Relaxed structures: F-43m CdSe(110) on I41/amd CaCrO4(101)

4 cells of CdSe(110) on 3 of CaCrO4(101), with [001] along [1-1-1]; the film is strained by +2.3% and −4.3% in the plane and +1.3% along its normal. The learned potential PET-MAD placed the film on the substrate, for up to three pairs of terminations. DFT then relaxed up to 6 Å on each side of the interface, with the rest of the substrate held and the rest of the film rigid, and the same atoms of each slab alone.

The strained slab of F-43m CdSe(110) alone (44 Cd and 44 Se atoms), relaxed in r2SCAN+rVV10:
88
Lattice="5.9858 0 0 -1.0817 17.2747 0 0 0 35.84" pbc="T T F"
Se 5.066 0.705 6.797
Se 4.797 5.023 6.797
Se 4.527 9.341 6.796
Se 4.257 13.661 6.796
Cd 0.154 2.948 7.523
Cd -0.117 7.267 7.523
Cd -0.388 11.586 7.523
Cd -0.658 15.906 7.523
Cd 3.753 0.722 9.062
Cd 3.483 5.039 9.062
Cd 3.212 9.358 9.061
Cd 2.942 13.678 9.062
Se 2.097 2.808 9.233
Se 1.827 7.126 9.233
Se 1.557 11.446 9.233
Se 1.287 15.765 9.233
Se 5.196 0.663 11.324
Se 4.926 4.981 11.324
Se 4.655 9.302 11.324
Se 4.387 13.62 11.325
Cd 0.59 2.908 11.409
Cd 0.319 7.228 11.409
Cd 0.05 11.547 11.408
Cd -0.221 15.865 11.409
Cd 3.76 0.73 13.546
Se 2.111 2.808 13.546
Cd 3.49 5.048 13.546
Se 1.841 7.127 13.546
Cd 3.219 9.367 13.546
Se 1.571 11.446 13.546
Cd 2.949 13.686 13.546
Se 1.3 15.764 13.546
Se 5.24 0.649 15.734
Cd 0.632 2.889 15.734
Se 4.969 4.968 15.734
Cd 0.362 7.208 15.734
Se 4.699 9.287 15.734
Cd 0.091 11.526 15.734
Se 4.428 13.605 15.734
Cd -0.179 15.845 15.734
Cd 3.76 0.73 17.923
Se 2.111 2.808 17.922
Cd 3.49 5.048 17.923
Se 1.841 7.127 17.922
Cd 3.219 9.367 17.923
Se 1.571 11.446 17.922
Cd 2.949 13.686 17.923
Se 1.3 15.764 17.922
Se 5.24 0.649 20.11
Cd 0.632 2.889 20.111
Se 4.969 4.968 20.11
Cd 0.362 7.208 20.111
Se 4.699 9.287 20.11
Cd 0.091 11.526 20.111
Se 4.428 13.605 20.11
Cd -0.179 15.845 20.111
Cd 3.76 0.73 22.299
Se 2.111 2.808 22.298
Cd 3.49 5.048 22.299
Se 1.841 7.127 22.298
Cd 3.219 9.367 22.299
Se 1.571 11.446 22.298
Cd 2.949 13.686 22.299
Se 1.3 15.764 22.298
Cd 0.588 2.902 24.434
Cd 0.318 7.221 24.434
Cd 0.048 11.54 24.434
Cd -0.223 15.858 24.434
Se 5.198 0.655 24.518
Se 4.928 4.974 24.518
Se 4.657 9.292 24.518
Se 4.387 13.611 24.518
Se 2.103 2.792 26.605
Se 1.832 7.11 26.605
Se 1.562 11.429 26.605
Se 1.291 15.748 26.605
Cd 3.756 0.705 26.784
Cd 3.485 5.023 26.784
Cd 3.215 9.342 26.784
Cd 2.945 13.661 26.784
Cd 0.157 2.93 28.31
Cd -0.114 7.249 28.31
Cd -0.384 11.568 28.31
Cd -0.655 15.886 28.31
Se 5.077 0.687 29.044
Se 4.806 5.006 29.044
Se 4.536 9.324 29.044
Se 4.265 13.643 29.044

The interface (24 Ca, 44 Cd, 24 Cr, 96 O and 44 Se atoms), relaxed in r2SCAN+rVV10:
232
Lattice="5.9858 0 0 -1.0817 17.2747 0 0 0 57.6" pbc="T T F"
O 0.508 4.912 6.739
O 2.143 10.671 6.739
O 3.778 16.429 6.739
Cr 0.782 5.115 8.272
Cr 2.417 10.874 8.272
Cr 4.052 16.632 8.272
O 0.438 0.337 8.466
O 2.073 6.095 8.466
O 3.708 11.854 8.466
O 3.777 -0.001 9.042
O 1.036 3.635 9.04
O 5.411 5.757 9.042
O 2.671 9.393 9.04
O 1.06 11.515 9.042
O 4.306 15.151 9.04
Ca 2.052 1.549 9.446
Ca 3.687 7.307 9.446
Ca -0.665 13.065 9.446
Ca 5.25 3.968 10.666
Ca 0.899 9.726 10.666
Ca 2.534 15.484 10.666
O 0.259 1.831 11.067
O 3.468 5.504 11.069
O 1.893 7.589 11.067
O 5.103 11.262 11.069
O 3.528 13.347 11.067
O 0.752 17.021 11.069
O 3.294 2.49 11.335
O 4.929 8.248 11.335
O 0.578 14.006 11.335
O 0.862 5.171 11.748
O 2.497 10.93 11.748
O 4.131 16.688 11.748
Cr 0.533 0.401 11.812
Cr 2.167 6.16 11.812
Cr 3.802 11.918 11.812
Cr 3.53 2.668 12.958
Cr 5.165 8.426 12.958
Cr 0.814 14.184 12.958
O 4.832 3.653 13.076
O 0.481 9.411 13.076
O 2.116 15.169 13.076
O 0.815 0.616 13.402
O 2.45 6.374 13.402
O 4.084 12.132 13.402
O 3.808 1.236 13.726
O 2.229 3.325 13.726
O 5.442 6.994 13.726
O 3.864 9.084 13.726
O 1.091 12.752 13.726
O -0.487 14.842 13.726
Ca 0.553 4.941 14.145
Ca 2.188 10.699 14.145
Ca 3.822 16.457 14.145
Ca 1.911 1.444 15.327
Ca 3.546 7.202 15.327
Ca -0.805 12.961 15.327
O 0.235 3.06 15.746
O 4.642 5.149 15.746
O 1.87 8.818 15.746
O 0.291 10.907 15.746
O 3.505 14.576 15.746
O 1.926 16.666 15.746
O 0.015 0.011 16.07
O 1.649 5.769 16.07
O 3.284 11.527 16.07
O 3.587 2.711 16.414
O 5.222 8.469 16.414
O 0.871 14.227 16.414
Cr 4.904 3.706 16.509
Cr 0.553 9.464 16.509
Cr 2.188 15.222 16.509
Cr 0.277 0.209 17.691
Cr 1.911 5.967 17.691
Cr 3.546 11.725 17.691
O 1.593 1.204 17.785
O 3.228 6.962 17.785
O 4.863 12.72 17.785
O 5.166 3.904 18.129
O 0.815 9.662 18.129
O 2.45 15.42 18.129
O 4.945 0.855 18.453
O 2.173 4.524 18.453
O 0.594 6.613 18.453
O 3.808 10.282 18.453
O 2.229 12.371 18.453
O -0.543 16.04 18.453
Ca 3.269 2.47 18.872
Ca 4.904 8.229 18.872
Ca 0.553 13.987 18.872
Ca 0.277 4.732 20.054
Ca 1.911 10.49 20.054
Ca 3.546 16.248 20.054
O 2.952 0.589 20.473
O 1.373 2.679 20.473
O 4.586 6.347 20.473
O 3.007 8.437 20.473
O 0.235 12.106 20.473
O 4.642 14.195 20.473
O 4.366 3.299 20.797
O 0.015 9.057 20.797
O 1.649 14.815 20.797
O 0.362 0.271 21.118
O 1.978 6.012 21.103
O 3.612 11.783 21.145
Cr 1.665 1.258 21.246
Cr 3.277 7.001 21.23
Cr 4.924 12.763 21.246
Cr 4.642 3.493 22.393
Cr 0.262 9.259 22.394
Cr 1.967 15.052 22.375
O 3.25 16.067 22.391
O -0.017 4.455 22.459
O 1.572 10.245 22.48
O 1.904 1.442 22.877
O 3.482 7.171 22.862
O -0.786 12.943 22.858
O 4.895 2.057 23.146
O 0.518 7.814 23.116
O 4.915 9.898 23.108
O 3.358 4.156 23.17
O 2.27 13.643 23.16
O 0.703 15.726 23.161
Ca 4.88 17.237 23.45
Ca 1.563 5.719 23.498
Ca 3.189 11.475 23.541
O 4.593 15.243 24.734
Ca 3.207 2.378 24.847
Ca 4.624 8.122 24.75
Ca 0.521 13.911 24.77
O -0.298 6.003 25.055
O 1.344 11.806 25.117
O 2.988 9.735 25.219
O 4.423 0.237 25.274
O 1.511 4.072 25.297
O 0.295 9.317 25.584
O 4.895 3.517 25.813
Cr 3.566 15.943 25.84
Cr 1.549 10.316 25.88
O 2.167 15.11 25.9
Cr 0.076 4.648 25.951
O 4.385 15.896 27.225
O 1.64 10.51 27.444
O 0.234 5.077 27.492
Se 3.341 8.196 28.474
Se 3.139 3.999 28.594
Se 2.903 12.805 28.635
Se 2.105 17.103 28.822
Cd 4.69 6.028 29.079
Cd 4.165 10.592 29.13
Cd 3.778 15.166 29.331
Cd 4.487 1.967 29.38
Cd 1.82 8.366 30.642
Cd 1.433 12.719 30.799
Cd 1.92 4.124 30.889
Se 0.102 10.44 30.92
Se 0.447 1.933 31.079
Se 0.344 6.22 31.072
Se -0.297 14.773 31.066
Cd 0.938 17.083 31.13
Se 3.362 4.087 33.138
Se 3.073 8.385 33.068
Cd 4.564 10.566 33.108
Se 2.816 12.594 33.114
Cd 4.958 2.011 33.249
Cd 4.739 6.353 33.186
Cd 4.169 14.833 33.214
Se 2.592 16.979 33.189
Se 0.543 1.858 35.34
Cd 1.921 4.098 35.34
Se 0.272 6.176 35.34
Cd 1.65 8.416 35.34
Se 0.002 10.495 35.34
Cd 1.38 12.735 35.34
Se -0.268 14.814 35.34
Cd 1.11 17.054 35.34
Cd 5.049 1.938 37.529
Se 3.401 4.017 37.528
Cd 4.779 6.257 37.529
Se 3.13 8.336 37.528
Cd 4.508 10.576 37.529
Se 2.86 12.654 37.528
Cd 4.238 14.894 37.529
Se 2.589 16.973 37.528
Se 0.543 1.858 39.716
Cd 1.921 4.098 39.717
Se 0.272 6.176 39.716
Cd 1.65 8.416 39.717
Se 0.002 10.495 39.716
Cd 1.38 12.735 39.717
Se -0.268 14.814 39.716
Cd 1.11 17.054 39.717
Cd 5.049 1.938 41.905
Se 3.401 4.017 41.904
Cd 4.779 6.257 41.905
Se 3.13 8.336 41.904
Cd 4.508 10.576 41.905
Se 2.86 12.654 41.904
Cd 4.238 14.894 41.905
Se 2.589 16.973 41.904
Se 0.543 1.858 44.093
Cd 1.921 4.098 44.093
Se 0.272 6.176 44.093
Cd 1.65 8.416 44.093
Se 0.002 10.495 44.093
Cd 1.38 12.735 44.093
Se -0.268 14.814 44.093
Cd 1.11 17.054 44.093
Cd 5.005 1.952 46.228
Cd 4.735 6.27 46.228
Cd 4.465 10.589 46.228
Cd 4.194 14.908 46.228
Se 3.359 4.023 46.312
Se 3.089 8.342 46.312
Se 2.818 12.66 46.312
Se 2.548 16.979 46.312
Se 0.534 1.841 48.399
Se 0.263 6.16 48.399
Se -0.007 10.478 48.399
Se -0.277 14.797 48.399
Cd 1.917 4.073 48.578
Cd 1.646 8.391 48.578
Cd 1.376 12.71 48.578
Cd 1.106 17.029 48.578
Cd 4.574 1.98 50.104
Cd 4.303 6.298 50.104
Cd 4.033 10.617 50.104
Cd 3.763 14.936 50.104
Se 3.238 4.055 50.838
Se 2.967 8.374 50.838
Se 2.697 12.692 50.838
Se 2.426 17.011 50.838
